Relaxed surfaces of Zn2PN3 (Cmc21)

Miller indices refer to the conventional cell with roughly a = 9.3 Å, b = 5.5 Å, c = 4.9 Å. A slab's termination, or an adsorbate's site, needn't be the most stable one. Unless it was free, the lattice is the bulk crystal's, which may come from another functional.

A (100) slab (18 N, 6 P and 12 Zn atoms), relaxed in r2SCAN+rVV10:
36
Lattice="4.921 0 0 0 5.4348 0 0 0 26.3124" pbc="T T F"
N 4.436 1.072 7.107
N 1.975 4.362 7.107
Zn 2.535 0.776 7.182
Zn 0.075 4.659 7.182
P 4.838 1.841 8.454
N 1.629 2.068 8.48
N 4.089 3.367 8.48
P 2.378 3.594 8.454
N 4.444 1.076 9.838
N 1.983 4.358 9.838
Zn 2.454 0.861 10.053
Zn 4.914 4.574 10.053
Zn 4.914 1.853 11.611
Zn 2.454 3.582 11.611
N 1.982 1.653 11.811
N 4.443 3.781 11.811
N 4.1 0.651 13.156
P 2.395 0.867 13.156
P 4.855 4.568 13.156
N 1.64 4.784 13.156
N 1.982 1.653 14.501
N 4.443 3.781 14.501
Zn 4.914 1.853 14.701
Zn 2.454 3.582 14.701
Zn 2.454 0.861 16.259
Zn 4.914 4.574 16.259
N 4.444 1.076 16.475
N 1.983 4.358 16.475
N 1.629 2.068 17.833
N 4.089 3.367 17.833
P 4.838 1.841 17.859
P 2.378 3.594 17.859
Zn 2.535 0.776 19.13
Zn 0.075 4.659 19.13
N 4.436 1.072 19.206
N 1.975 4.362 19.206

A (100) slab (30 N, 10 P and 20 Zn atoms), relaxed in r2SCAN+rVV10 with the first 20 atoms held:
60
Lattice="4.921 0 0 0 5.4348 0 0 0 35.6176" pbc="T T F"
N 1.989 1.654 14.503
N 4.449 3.781 14.503
Zn 4.92 1.852 14.69
Zn 2.459 3.583 14.69
Zn 2.459 0.866 16.275
Zn 4.92 4.569 16.275
N 4.449 1.064 16.462
N 1.989 4.371 16.462
P 4.859 1.848 17.809
N 1.644 2.069 17.809
N 4.105 3.366 17.809
P 2.399 3.587 17.809
N 4.449 1.064 19.156
N 1.989 4.371 19.156
Zn 2.459 0.866 19.342
Zn 4.92 4.569 19.342
Zn 4.92 1.852 20.928
Zn 2.459 3.583 20.928
N 1.989 1.654 21.115
N 4.449 3.781 21.115
N 4.439 1.072 7.107
N 1.978 4.362 7.107
Zn 2.538 0.776 7.184
Zn 0.078 4.659 7.184
P 4.841 1.841 8.454
N 1.632 2.068 8.48
N 4.093 3.367 8.48
P 2.381 3.594 8.454
N 4.447 1.076 9.838
N 1.986 4.359 9.838
Zn 2.457 0.861 10.054
Zn 4.917 4.574 10.054
Zn 4.918 1.853 11.611
Zn 2.457 3.582 11.611
N 1.986 1.654 11.812
N 4.446 3.781 11.812
N 4.104 0.649 13.156
P 2.398 0.868 13.157
P 4.859 4.566 13.157
N 1.644 4.785 13.156
N 4.104 0.649 22.462
P 2.398 0.868 22.46
P 4.859 4.566 22.46
N 1.644 4.785 22.462
N 1.986 1.654 23.806
N 4.446 3.781 23.806
Zn 4.918 1.853 24.007
Zn 2.457 3.582 24.007
Zn 2.457 0.861 25.563
Zn 4.917 4.574 25.563
N 4.447 1.076 25.78
N 1.986 4.359 25.78
N 1.632 2.068 27.137
N 4.093 3.367 27.137
P 4.841 1.841 27.163
P 2.381 3.594 27.163
Zn 2.538 0.776 28.434
Zn 0.078 4.659 28.434
N 4.439 1.072 28.511
N 1.978 4.362 28.511
